Relaxed structures: CoCu on amorphous HfSiO4

The learned potential PET-MAD made the oxide and the electrode by melting and quenching. DFT then relaxed the atoms toward forces of 0.1 eV/Å.

A periodic stack of oxide and electrode (Co53Cu53Hf19O76Si19), relaxed in r2SCAN:
220
Lattice="10.5 0 0 0 10.5 0 0 0 26.5878" pbc="T T T"
O 2.054 9.011 0.135
Si 10.142 1.6 0.154
O 7.122 7.265 0.279
Hf 9.199 8.353 0.526
O 5.051 9.107 0.592
O 10.042 6.583 0.712
O 5.755 4.737 1.038
O 3.853 6.566 1.039
Si 6.357 8.365 1.204
O 7.409 9.631 1.224
Hf 5.746 0.723 1.273
O 3.559 0.77 1.509
O 10.129 1.628 1.745
O 3.15 4.052 1.744
O 8.517 4.625 1.711
Si 4.298 5.194 1.726
Hf 1.696 10.181 1.739
O 10.194 9.516 1.831
Si 9.502 5.859 2.05
O 7.48 1.585 2.309
Hf 6.968 3.599 2.398
O 5.25 2.386 2.458
O 8.659 7.216 2.578
O 6.186 7.905 2.747
Hf 3.321 2.343 2.75
O 2.487 8.822 2.876
Hf 8.964 0.461 3.063
O 0.116 5.503 3.139
O 4.731 5.399 3.282
O 1.681 0.964 3.419
Si 7.579 7.886 3.632
O 8.077 9.364 3.941
O 7.129 4.281 4.184
Si 2.636 8.449 4.446
O 3.531 1.958 4.713
Si 4.165 5.899 4.729
O 3.938 7.503 4.722
O 9.285 1.298 4.776
Hf 0.891 5.689 4.928
O 7.418 6.878 4.865
O 1.335 7.616 4.909
Si 2.336 0.888 4.972
O 2.774 5.119 5.004
O 2.809 9.86 5.247
Si 6.941 5.399 5.344
O 10.197 3.958 5.582
O 5.37 5.5 5.756
O 1.299 1.382 6.088
Hf 9.99 1.962 6.496
O 7.901 4.984 6.568
O 10.35 6.204 6.635
Si 9.499 4.842 6.825
Cu 5.498 0.603 7.317
Cu 3.866 2.347 7.837
Cu 0.948 7.694 7.84
O 9.791 3.679 7.928
Cu 8.084 10.155 7.895
Cu 6.325 2.8 8.214
Cu 4.297 4.658 8.2
Cu 10.363 0.092 8.703
Cu 5.146 9.1 8.695
Cu 2.631 9.206 8.792
Co 5.195 6.708 8.889
Cu 1.969 1.334 8.953
Co 8.508 1.642 9.072
Cu 2.635 6.452 9.065
Cu 9.552 8.334 9.084
Cu 7.959 6.428 9.231
Co 6.453 0.621 9.415
Co 4.191 0.681 9.534
Co 0.181 2.93 9.53
Co 8.606 4.064 9.466
Cu 0.14 6.063 9.531
Cu 2.345 3.914 9.729
Co 6.292 4.78 9.739
Cu 7.345 8.813 9.821
Co 4.61 3.077 10.024
Co 6.984 2.692 10.514
Co 4.218 5.407 10.538
Co 4.001 7.84 10.548
Cu 1.194 8.033 10.48
Cu 0.635 0.852 10.874
Cu 6.254 6.901 10.96
Co 5.426 9.735 11.043
Cu 2.811 9.918 11.079
Co 2.96 1.81 11.22
Co 9.175 2.473 11.151
Cu 9.439 9.587 11.207
Cu 9.049 7.126 11.279
Co 7.545 0.469 11.408
Co 10.156 4.805 11.394
Co 5.279 1.439 11.5
Co 1.969 5.619 11.504
Co 7.871 4.697 11.568
Co 1.021 3.073 11.905
Cu 5.684 3.991 12.092
Co 3.282 3.856 12.166
Cu 7.394 8.659 12.311
Co 2.691 7.725 12.524
Cu 0.898 9.493 12.522
Co 4.296 6.02 12.682
Co 7.351 2.181 12.829
Co 0.584 6.93 12.78
Cu 5.033 8.257 12.772
Co 9.838 1.207 12.918
Co 1.68 1.236 13.116
Cu 6.738 6.397 13.129
Co 9.307 3.479 13.174
Co 6.011 0.125 13.255
Co 9.073 5.822 13.332
Co 4.085 1.871 13.439
Cu 3.349 9.962 13.396
Co 0.665 4.749 13.58
Co 9.464 8.304 13.633
Co 8.31 10.346 13.743
Co 2.527 5.89 14.143
Co 4.596 4.127 14.161
Cu 7.164 4.299 14.199
Co 2.425 3.349 14.328
Co 1.446 8.354 14.533
Cu 6.419 8.56 14.643
Co 6.131 2.135 14.737
Co 0.391 2.464 14.658
Co 0.107 10.336 14.696
Cu 3.924 8.029 14.888
Cu 8.558 2.04 14.982
Cu 5.523 6.179 15.162
Co 8.005 6.648 15.168
Co 10.428 6.724 15.166
Cu 4.641 0.152 15.276
Cu 2.324 0.829 15.318
Cu 9.223 4.456 15.452
Co 7.054 0.179 15.593
Co 8.628 8.913 15.682
Co 4.114 2.498 15.753
Cu 1.004 4.754 16.115
Co 3.504 4.806 16.062
Co 5.771 4 16.22
Co 2.192 6.883 16.156
Co 0.239 8.739 16.503
Cu 2.667 9.223 16.614
Cu 9.287 0.481 16.692
Cu 2.081 2.81 16.841
Co 6.851 7.77 16.889
Cu 10.23 2.667 17.03
Cu 5.888 1.543 17.143
Cu 7.816 3.01 17.056
Co 8.997 7.15 17.105
Cu 5.087 9.307 17.087
Co 7.072 5.512 17.176
Cu 4.416 6.916 17.155
Cu 1.085 0.55 17.351
Cu 3.566 0.845 17.584
Cu 9.398 4.85 17.787
Cu 0.617 6.619 17.807
Cu 7.378 10.01 17.779
Cu 4.261 3.318 18.075
Cu 2.651 5.281 18.155
O 6.35 5.713 18.96
Cu 2.068 2.28 19.056
Si 6.847 7.375 19.161
O 7.223 9.151 19.475
O 4.403 0 19.635
O 2.648 5.882 20.122
O 5.193 3.553 20.204
Hf 4.7 5.622 20.191
O 5.433 7.606 20.194
O 8.03 6.923 20.309
O 7.97 3.137 20.573
O 1.91 9.876 20.552
Si 3.215 0.292 20.658
O 0.109 6.574 20.739
O 9.651 9.035 20.777
Hf 5.923 9.644 20.805
Si 6.39 2.785 20.925
O 2.739 1.826 21.003
Si 9.308 7.483 21.037
O 6.603 1.122 21.06
O 0.991 4.086 21.111
Si 1.387 5.651 21.104
O 10.377 1.379 21.535
Hf 0.461 9.947 21.837
O 4.032 10.186 22.048
Hf 8.59 2.075 22.083
O 4.534 5.606 22.174
Hf 1.451 2.664 22.369
O 6.794 8.82 22.459
O 6.532 3.112 22.555
O 1.752 6.062 22.651
O 9.143 7.511 22.74
O 1.168 8.672 23.232
O 2.044 0.735 23.409
O 9.715 3.171 23.373
Si 3.622 0.202 23.543
Si 7.702 8.005 23.48
O 2.534 3.671 23.61
O 10.037 0.071 23.825
Hf 3.557 5.379 23.806
O 7.708 1.183 23.857
O 4.615 1.344 23.981
Hf 0.545 6.899 24.122
O 7.289 6.635 24.169
Hf 6.07 2.555 24.449
Si 8.635 0.1 24.625
O 3.405 9.527 24.647
O 9.969 5.367 24.714
O 7.987 9.101 24.727
Si 9.331 3.912 24.802
O 5.075 4.257 24.822
O 4.83 6.748 25.014
Hf 1.296 9.86 24.963
O 7.707 3.979 25.101
O 2.278 6.675 25.072
O 10.391 8.403 25.476
Hf 6.413 5.653 25.606
O 9.987 3.008 25.985
O 8.993 0.536 26.154
Hf 3.612 7.855 26.165
O 6.113 1.68 26.318
O 1.052 0.86 26.361

A periodic stack of oxide and electrode (Co53Cu53Hf19O76Si19), relaxed in r2SCAN:
220
Lattice="10.5 0 0 0 10.5 0 0 0 26.6097" pbc="T T T"
O 1.76 3.817 0.005
O 3.061 9.534 0.235
O 9.246 0.245 0.31
O 1.979 6.747 0.339
O 5.527 0.054 0.414
O 4.173 4.499 0.524
Hf 5.971 8.542 0.578
O 3.609 1.9 0.801
O 7.801 8.056 0.798
Si 3.018 3.457 0.926
Hf 1.563 8.592 1.078
O 10.338 2.379 1.33
Hf 8.914 6.572 1.4
Si 10.081 0.806 1.569
O 9.9 4.714 1.745
O 6.277 2.968 1.892
O 0.911 10.474 1.927
Hf 5.255 1.339 1.978
O 7.299 5.523 1.997
O 10.365 7.777 2.337
O 5.247 8.102 2.347
O 2.677 3.652 2.488
Si 6.808 4.223 2.807
O 9.203 0.974 2.993
O 2.835 8.934 2.977
O 6.636 0.348 3.153
Hf 9.923 3.33 3.152
Si 4.208 8.212 3.533
O 8.093 3.629 3.639
O 4.174 1.057 3.658
O 8.485 9.001 3.683
Si 8.097 0.053 3.83
O 5.59 4.54 3.832
Si 9.944 8.265 3.876
Hf 1.97 0.037 3.989
O 1.303 1.993 3.964
Si 2.128 3.426 3.975
O 0.831 4.408 4.207
O 3.767 6.87 4.313
O 0.422 9.42 4.408
O 9.802 6.924 4.717
O 4.868 9.153 4.731
O 3.328 3.58 4.997
Hf 5.714 0.831 5.162
Si 4.894 4.024 5.197
O 7.735 0.528 5.335
O 5.645 2.694 5.705
O 2.664 10.014 5.758
Si 3.643 6.429 5.894
Hf 0.22 5.697 6.038
O 4.794 5.317 6.177
O 2.182 5.95 6.219
Si 4.033 9.311 6.192
O 9.774 4.136 6.518
O 3.985 7.799 6.778
O 5.032 10.404 6.829
Cu 9.263 7.325 7.645
Cu 8.274 0.55 7.722
Co 9.303 4.887 8.168
Co 7.339 6.099 8.534
Cu 0.33 0.712 8.663
Cu 5.879 10.148 8.711
Cu 4.476 7.356 8.767
Cu 9.183 2.55 8.919
Co 5.357 2.753 8.912
Cu 0.638 6.436 8.944
Co 8.067 8.939 8.942
Co 10.341 8.852 9.225
Cu 2.28 2.142 9.346
Co 7.317 3.955 9.283
Cu 5.205 5.113 9.365
Co 0.646 4.064 9.534
Cu 2.37 10.262 9.647
Co 6.993 1.628 9.732
Cu 2.377 7.873 9.81
Co 8.947 6.795 9.94
Co 6.521 7.734 9.873
Co 8.843 0.352 10.012
Cu 2.774 5.449 9.99
Co 3.934 3.34 10.415
Cu 4.464 1.003 10.458
Cu 4.433 9.093 10.546
Co 9.204 4.538 10.636
Co 0.238 2.119 10.667
Co 7.107 5.718 10.856
Cu 6.694 9.927 10.934
Co 4.752 6.721 11.076
Co 8.895 8.765 11.104
Cu 0.36 10.249 11.074
Co 0.45 7.708 11.169
Cu 6.06 3.646 11.394
Co 0.68 5.498 11.389
Cu 8.451 2.352 11.484
Co 1.976 3.537 11.523
Co 2.211 1.206 11.785
Cu 2.345 9.217 11.902
Co 2.617 6.83 12.113
Cu 6.252 1.435 12.152
Co 3.849 4.785 12.213
Cu 9.105 6.551 12.339
Cu 6.894 7.769 12.261
Co 10.334 3.581 12.527
Cu 8.454 0.095 12.563
Co 4.011 2.443 12.64
Cu 7.991 4.3 12.84
Co 4.485 8.198 12.835
Co 4.071 0.117 12.879
Co 0.019 1.352 12.858
Cu 5.865 5.711 12.951
Cu 10.47 9.163 13.139
Co 1.803 4.975 13.398
Co 6.285 9.797 13.359
Co 0.732 6.992 13.46
Co 1.738 2.6 13.755
Co 1.81 0.148 13.88
Co 5.897 3.479 13.892
Cu 7.954 2.015 13.976
Cu 8.26 8.623 14.144
Co 3.724 6.306 14.151
Co 2.544 8.387 14.161
Cu 9.971 5.1 14.251
Cu 7.757 6.229 14.267
Co 5.592 1.29 14.43
Co 3.626 3.934 14.419
Co 5.823 7.575 14.622
Cu 9.621 0.218 14.779
Co 4.67 9.545 14.861
Co 3.402 1.505 14.96
Cu 9.977 2.772 14.998
Co 5.594 5.348 15.328
Cu 9.668 7.148 15.403
Co 7.249 10.492 15.399
Cu 7.83 4.148 15.453
Co 1.46 4.154 15.537
Co 1.691 6.567 15.542
Cu 0.61 9.004 15.642
Co 2.773 9.925 15.911
Cu 1.137 1.222 15.996
Co 4.967 3.077 16.027
Co 3.807 7.727 16.022
Co 6.921 2.089 16.333
Co 3.482 5.288 16.295
Co 6.248 8.792 16.445
Co 5.001 0.598 16.547
Cu 7.559 6.616 16.599
Cu 9.817 5.071 16.677
Cu 8.736 9.021 16.672
Cu 9.128 1.118 16.899
Cu 2.837 2.927 17.047
Cu 0.304 2.967 17.37
Cu 6.354 4.466 17.508
Cu 5.344 6.693 17.549
Cu 0.375 7.217 17.457
Cu 8.418 3.291 17.745
Co 2.008 8.96 17.743
Cu 7.016 0.156 17.828
Cu 1.574 5.028 17.789
Cu 3.019 0.717 17.891
Cu 4.411 9.126 17.927
Cu 3.005 6.868 18.138
Cu 5.226 2.313 18.272
Cu 4.131 4.634 18.43
O 0.59 0.749 19.62
O 1.394 8.637 19.685
O 0.187 3.411 20.051
O 8.174 4.351 20.158
O 5.18 2.378 20.325
O 10.255 6.041 20.258
Si 0.768 9.902 20.476
Si 0.819 2.042 20.612
Si 9.677 4.575 20.638
O 2.453 2.149 20.702
Hf 6.3 4.004 20.771
O 9.88 9.104 20.947
Si 3.957 1.819 21.226
Hf 0.92 7.279 21.208
O 4.161 0.243 21.516
O 5.038 5.334 21.469
O 2.905 7.72 21.702
O 0.021 1.512 21.934
O 1.593 10.028 21.918
O 1.732 5.506 22.172
O 9.831 4.464 22.274
O 4.148 2.666 22.597
O 7.003 3.546 22.569
Hf 3.703 6.125 22.632
Hf 8.973 9.007 22.678
Hf 3.514 9.388 22.728
O 7.332 10.17 22.74
O 7.735 7.476 22.812
Si 0.762 4.471 23.033
O 1.505 3.078 23.129
O 0.056 7.642 23.114
O 5.007 7.747 23.184
Hf 1.07 1.172 23.614
Si 6.487 7.403 23.832
Si 3.946 3.067 24.134
O 9.807 10.232 24.142
O 3.697 4.692 24.211
O 2.484 10.202 24.246
Si 6.667 10.268 24.185
O 5.058 10.474 24.212
Hf 6.924 3.971 24.443
O 2.601 6.997 24.38
O 0.507 5.004 24.545
O 6.458 5.914 24.46
O 2.884 2.051 24.832
O 5.348 2.844 24.939
O 6.793 8.721 24.878
Hf 0.674 7.099 25.014
O 7.594 0.813 25.052
O 10.326 1.885 25.153
Si 9.205 0.692 25.346
O 8.432 3.658 25.62
Hf 3.786 0.465 25.78
Hf 3.527 5.978 25.982
O 0.413 8.687 26.131
O 4.917 7.259 26.212
O 9.735 6.124 26.271
Hf 10.248 4.026 26.362

A periodic stack of oxide and electrode (Co53Cu53Hf19O76Si19), relaxed in r2SCAN:
220
Lattice="10.5 0 0 0 10.5 0 0 0 26.1577" pbc="T T T"
Hf 1.127 2.367 0.273
O 3.222 5.661 0.29
O 9.715 2.094 0.415
Hf 10.402 6.68 0.732
Si 2.148 9.34 0.758
O 8.092 9.975 0.828
O 5.342 7.417 1.12
O 1.27 8.028 1.052
Si 5.115 9.018 1.274
O 1.297 0.158 1.359
O 8.845 7.412 1.465
O 3.551 9.284 1.567
O 7.538 2.981 1.796
Hf 4.293 5.98 1.846
O 2.17 2.801 1.924
O 4.728 3.805 1.993
O 0.3 5.195 1.998
Si 6.298 3.705 2.546
O 6.034 9.471 2.522
Hf 8.175 8.931 2.59
Si 3.542 2.758 2.691
O 4.341 1.385 2.782
O 6.455 5.318 2.806
Si 0.625 0.08 2.929
O 10.028 9.428 3.044
O 10.409 1.495 3.224
O 3.181 6.661 3.289
Hf 8.593 2.097 3.643
Si 0.007 5.256 3.575
O 7.688 0.378 3.745
O 8.901 5.069 3.804
O 6.362 2.84 3.911
O 1.87 10.302 3.915
Hf 5.602 0.466 3.994
O 7.601 7.454 3.952
O 3.352 3.472 4.139
Si 7.479 5.881 4.088
O 0.638 6.642 4.161
O 0.745 4.053 4.401
Si 2.204 6.815 4.588
O 4.362 9.595 4.6
Si 2.189 4.009 5.147
Si 2.836 9.722 5.082
O 6.832 5.15 5.377
O 2.343 8.185 5.438
O 8.425 2.563 5.498
O 2.584 5.546 5.556
O 5.43 1.435 5.803
Hf 6.607 3.242 6.02
O 2.797 0.187 6.363
O 2.253 3.03 6.415
Hf 3.77 1.791 7.108
O 5.014 3.492 7.28
Cu 1.903 7.974 7.829
Cu 6.849 0.23 8.127
Cu 0.544 5.867 8.07
Co 1.791 3.655 8.216
Cu 9.796 7.877 8.249
Cu 8.583 1.889 8.341
Co 3.009 5.826 8.259
Cu 7.37 8.178 8.425
Cu 5.094 8.948 8.433
Co 10.058 3.712 8.451
Cu 5.439 6.445 8.482
Cu 0.526 1.379 8.681
Cu 6.387 2.782 8.771
Cu 8.235 5.882 8.889
Co 4.175 3.897 8.973
Cu 2.969 10.163 9.038
Cu 0.722 9.534 9.256
Cu 8.938 10.096 9.256
Cu 5.01 0.869 9.482
Co 2.814 2.036 9.591
Co 3.462 7.681 9.711
Co 1.908 5.01 10.011
Cu 8.271 3.605 10.088
Cu 1.047 7.266 10.116
Co 10.133 5.129 10.209
Cu 6.249 4.812 10.253
Co 6.776 9.627 10.292
Co 0.835 3.073 10.39
Co 4.066 5.681 10.402
Cu 8.747 7.895 10.45
Cu 7.194 1.433 10.596
Cu 6.27 7.228 10.605
Cu 9.529 1.469 10.715
Co 4.648 9.338 10.749
Co 1.292 0.736 10.97
Cu 5.169 2.702 11.142
Co 2.387 9.126 11.181
Co 3.485 0.762 11.339
Co 2.994 3.594 11.357
Co 8.258 5.74 11.413
Cu 10.489 9.196 11.511
Co 8.285 10.018 11.961
Cu 9.604 3.609 12.089
Cu 10.396 6.562 12.123
Cu 2.373 5.84 12.227
Cu 4.218 7.379 12.152
Cu 7.073 3.893 12.437
Co 4.793 4.836 12.376
Cu 5.84 0.684 12.519
Cu 6.217 8.761 12.534
Co 1.399 2.483 12.671
Co 10.212 0.91 12.947
Co 8.466 7.729 12.891
Cu 8.037 1.766 12.986
Co 6.547 6.376 12.979
Cu 3.931 9.605 13.012
Cu 1.554 7.922 13.099
Co 1.693 10.38 13.155
Cu 3.508 1.479 13.536
Co 0.639 4.812 13.614
Co 2.982 3.937 13.673
Co 8.66 5.323 13.716
Co 9.914 9.333 13.778
Cu 5.386 2.899 13.873
Co 4.495 6.087 14.188
Co 7.654 9.627 14.215
Co 10.148 2.872 14.271
Co 10.227 6.901 14.592
Co 6.419 4.97 14.71
Cu 3.339 8.125 14.69
Co 2.284 5.922 14.758
Co 5.802 7.894 14.819
Co 5.299 10.155 14.784
Co 1.276 1.409 14.917
Co 6.84 1.211 14.956
Co 8.085 3.251 15.049
Co 7.843 7.035 15.046
Co 9.158 0.686 15.141
Cu 1.095 8.835 15.291
Co 3.024 10.355 15.444
Co 1.515 3.728 15.501
Cu 3.604 2.166 15.745
Co 3.97 4.492 15.731
Co 9.881 4.799 15.671
Co 9.215 8.777 15.872
Cu 5.993 3.152 16.266
Co 4.102 6.697 16.422
Cu 7.077 9.696 16.544
Cu 10.105 2.387 16.634
Co 7.622 5.074 16.575
Co 4.687 8.965 16.619
Cu 1.159 6.36 16.743
Co 9.241 6.701 16.825
Cu 0.947 0.137 16.9
Cu 5.359 0.88 16.907
Co 2.558 8.413 17.043
Cu 7.773 1.777 17.061
Cu 6.563 7.291 17.119
Cu 1.914 2.351 17.438
Co 5.418 5.179 17.395
Co 0.304 8.375 17.588
Cu 9.203 10.45 17.578
Cu 2.752 4.815 17.703
Cu 3.233 0.241 17.776
Cu 4.293 2.957 17.896
Cu 4.432 7.401 18.586
O 1.493 5.143 19.194
Si 0.786 6.686 19.383
O 0.496 8.376 19.468
O 9.764 6.171 19.758
O 3.435 0.293 19.932
O 6.179 9.812 19.874
O 8.811 9.749 20.006
O 0.803 0.214 20.399
O 1.965 2.593 20.4
O 4.217 8.237 20.438
Si 10.339 9.434 20.517
Si 4.653 9.804 20.482
Si 2.157 1.035 20.702
Si 7.455 9.137 20.662
O 6.886 4.638 20.77
O 1.624 6.766 20.986
O 7.468 7.528 20.973
Hf 1.47 4.471 21.125
Hf 8.518 5.587 21.132
O 9.592 3.699 21.261
O 3.471 5.004 21.257
O 7.99 1.554 21.841
Hf 5.249 4.28 21.817
O 5.52 2.391 21.965
Hf 3.651 7.052 22.015
O 10.181 8.738 21.964
O 4.795 10.345 21.995
O 7.22 9.546 22.243
Si 9.167 2.508 22.273
O 2.42 0.922 22.365
O 0.052 5.581 22.455
O 5.431 6.2 22.54
O 10.466 1.607 22.582
O 2.39 8.684 22.622
Hf 6.409 0.901 22.833
O 1.813 3.46 23.044
Hf 0.792 7.439 22.965
Hf 6.764 7.685 23.131
Si 1.395 1.9 23.243
O 8.106 6.075 23.161
O 2.486 6.28 23.546
O 4.805 8.335 23.521
Hf 3.555 9.89 23.732
O 8.773 3.188 23.767
O 4.495 3.966 23.867
O 4.671 1.174 24.213
Hf 9.543 5.072 24.26
O 7.41 0.773 24.742
O 1.422 1.357 24.733
Hf 2.703 4.722 24.778
O 10.432 6.871 24.804
O 7.458 8.562 24.752
Si 4.653 2.66 24.901
O 0.819 4.221 25.418
O 2.521 9.479 25.363
O 3.262 2.9 25.704
O 6.016 2.91 25.699
Si 7.221 9.893 25.653
Hf 8.033 2.778 25.843
O 8.554 4.724 25.9
O 5.611 9.802 26.093

A periodic stack of oxide and electrode (Co53Cu53Hf19O76Si19), relaxed in r2SCAN:
220
Lattice="10.5 0 0 0 10.5 0 0 0 26.0402" pbc="T T T"
Si 10.493 1.935 0.013
O 9.048 2.638 0.031
O 10.254 0.323 0.422
O 9.537 7.362 0.447
O 6.356 2.792 0.539
O 1.707 5.484 0.552
O 3.092 0.102 0.656
Hf 4.645 1.801 0.75
O 1.034 2.542 1.029
Si 7.845 3.184 0.975
O 8.021 4.774 1.099
Hf 0.829 7.108 1.263
O 6.538 7.676 1.378
O 3.88 5.434 1.841
O 8.953 9.416 1.905
Hf 2.313 3.738 1.985
O 1.162 9.248 1.982
Si 10.304 10.262 2.001
O 5.847 0.613 2.063
Si 2.767 9.83 2.06
Hf 8.137 6.407 2.165
O 3.862 8.672 2.174
O 3.642 2.413 2.318
O 8.087 2.331 2.433
O 10.048 6.357 2.656
O 10.433 0.892 3.08
Si 6.815 1.414 3.087
O 0.585 3.997 3.189
O 2.022 6.793 3.158
Si 3.489 5.994 3.321
Hf 5.53 8.524 3.287
O 2.737 0.236 3.375
O 7.544 5.26 3.695
O 7.536 7.899 3.798
O 7.515 0.225 3.966
O 2.903 4.618 4.003
O 4.691 6.867 3.953
O 6.149 2.46 4.089
Hf 10.019 2.587 4.056
Hf 0.585 5.812 4.41
O 4.755 9.727 4.681
Si 3.476 0.253 4.825
O 10.028 7.453 4.985
O 9.478 4.432 5.14
O 1.081 2.275 5.21
Si 7.938 5.06 5.246
Si 8.461 7.804 5.172
O 3.836 1.746 5.353
Si 7.938 0.25 5.54
O 9.288 1.167 5.623
O 2.322 10.174 5.848
Hf 5.651 2.654 5.991
O 7.885 6.519 5.999
O 8.252 9.213 5.972
Hf 2.484 3.568 6.127
O 1.556 5.419 6.117
O 7.085 4.08 6.183
O 4.347 4.129 6.328
O 6.77 0.933 6.397
Hf 0.687 0.663 6.541
Cu 4.538 8.569 7.112
Cu 10.355 3.44 7.72
Co 2.989 10.293 7.712
Cu 5.441 0.472 7.793
Co 2.071 6.077 7.862
Co 1.843 1.909 8.24
Cu 4.205 4.642 8.196
Cu 6.719 4.735 8.208
Cu 0.153 7.839 8.318
Cu 6.605 8.912 8.434
Cu 9.231 5.483 8.65
Co 2.535 8.147 8.812
Co 1.903 4.042 8.914
Cu 4.822 7 8.901
Cu 10.095 1.373 8.98
Cu 8.09 2.94 8.981
Co 1.131 10.044 9.012
Co 5.479 2.694 9.155
Co 3.747 1.252 9.295
Cu 7.168 6.804 9.424
Co 4.407 9.413 9.356
Cu 9.2 9.607 9.443
Co 0.774 5.99 9.821
Cu 6.399 0.62 9.982
Co 3.105 5.808 10.023
Co 10.235 3.605 10.055
Co 5.456 4.88 10.284
Co 3.667 3.403 10.37
Cu 9.309 7.325 10.39
Co 1.702 1.894 10.543
Cu 7.933 4.867 10.563
Co 0.99 8.297 10.588
Cu 7.236 8.934 10.707
Cu 8.661 1.527 10.801
Co 2.66 10.142 10.787
Co 6.559 2.86 11.12
Co 3.327 7.952 11.061
Cu 0.13 0.067 11.229
Co 1.615 4.337 11.163
Cu 5.553 7.101 11.311
Cu 4.462 1.31 11.635
Cu 5.111 9.555 11.592
Co 10.016 5.177 11.747
Co 0.2 2.635 12.141
Cu 1.778 6.476 12.156
Cu 7.815 7.052 12.179
Co 7.106 0.541 12.292
Cu 3.89 5.141 12.275
Co 8.858 9.363 12.346
Co 2.681 2.838 12.423
Co 8.363 3.421 12.445
Co 6.421 5.055 12.461
Co 1.884 0.719 12.68
Co 1.631 8.904 12.654
Cu 10.207 7.412 12.867
Co 9.287 1.22 13.086
Cu 5.23 3.017 13.106
Co 6.614 8.824 13.22
Cu 3.727 9.629 13.45
Cu 1.042 4.506 13.516
Cu 4.534 7.33 13.476
Co 8.707 5.471 13.588
Co 0.025 10.016 13.876
Co 5.661 0.447 13.981
Co 3.579 1.44 14.066
Co 7.391 2.008 14.153
Cu 1.03 2.11 14.411
Co 3.178 3.682 14.391
Co 8.048 10.191 14.372
Co 7.05 4.151 14.483
Co 4.901 5.053 14.519
Cu 2.643 6.125 14.468
Cu 6.688 6.66 14.453
Cu 9.537 3.517 14.64
Cu 8.781 7.882 14.789
Cu 1.005 8.089 14.977
Cu 10.495 5.955 15.16
Cu 2.004 10.464 15.218
Co 9.302 1.294 15.445
Cu 3.356 8.415 15.424
Co 5.948 8.973 15.421
Cu 5.29 2.616 15.578
Co 4.373 0.244 15.899
Cu 1.304 4.136 15.941
Co 6.789 0.685 16.014
Co 8.32 5.315 15.979
Co 2.949 2.219 16.135
Co 10.3 9.851 16.192
Cu 4.683 6.763 16.302
Co 3.643 4.557 16.48
Co 6.06 4.826 16.492
Cu 7.565 2.943 16.553
Cu 2.031 6.46 16.736
Cu 8.06 9.322 16.738
Co 0.755 1.649 16.768
Cu 7.037 7.161 16.8
Cu 9.948 7.499 16.961
Cu 9.788 3.53 17.09
Cu 1.843 8.877 17.245
Cu 4.494 8.947 17.502
Cu 8.746 1.099 17.651
Cu 2.853 0.542 17.85
Cu 5.402 0.75 17.93
Co 4.384 3 17.857
Co 2.008 3.117 17.988
Co 0.396 0.089 18.173
O 9.977 7.568 19.16
O 6.449 1.008 19.738
O 1.722 3.13 19.745
O 4.858 3.105 19.716
O 7.767 9.235 19.688
Si 9.294 8.888 19.895
O 10.334 10.114 19.944
Si 0.346 7.186 20.543
Si 6.049 2.398 20.569
Si 6.709 10.116 20.565
O 5.359 9.209 20.651
O 1.605 8.122 20.773
O 2.875 0.708 20.915
Hf 3.153 2.712 20.892
O 7.323 3.337 20.859
O 0.425 5.658 20.9
O 9.555 8.076 21.4
Hf 1.419 10.097 21.353
O 3.113 4.871 21.462
O 5.285 1.982 21.947
O 7.274 10.489 22.021
O 4.213 7.198 22.097
Si 5.266 8.413 22.075
O 0.258 0.976 22.194
O 6.735 7.782 22.307
Si 4.112 5.63 22.494
Hf 1.252 5 22.562
O 2.052 2.934 22.688
Hf 7.333 4.105 22.678
O 5.532 4.93 22.695
O 10.235 3.665 22.88
Si 0.578 2.277 23.051
O 8.465 5.664 23.136
Hf 8.434 7.53 23.173
O 4.845 9.536 23.181
O 0.676 6.804 23.42
O 1.9 9.332 23.364
Hf 6.324 0.864 23.616
O 7.249 2.581 23.819
O 3.103 5.551 23.819
Si 0.925 8.228 24.148
O 9.87 8.828 24.245
O 0.61 1.818 24.591
Hf 3.548 9.682 24.805
O 4.632 0.897 24.862
O 7.368 7.808 24.987
O 7.447 10.467 25.027
O 5.537 5.93 25.57
O 1.736 8.172 25.561
O 4.721 8.348 25.572
Hf 3.649 5.32 25.8
Si 6.022 7.425 25.86
Hf 8.673 9.243 25.921
O 3.564 3.443 26.029
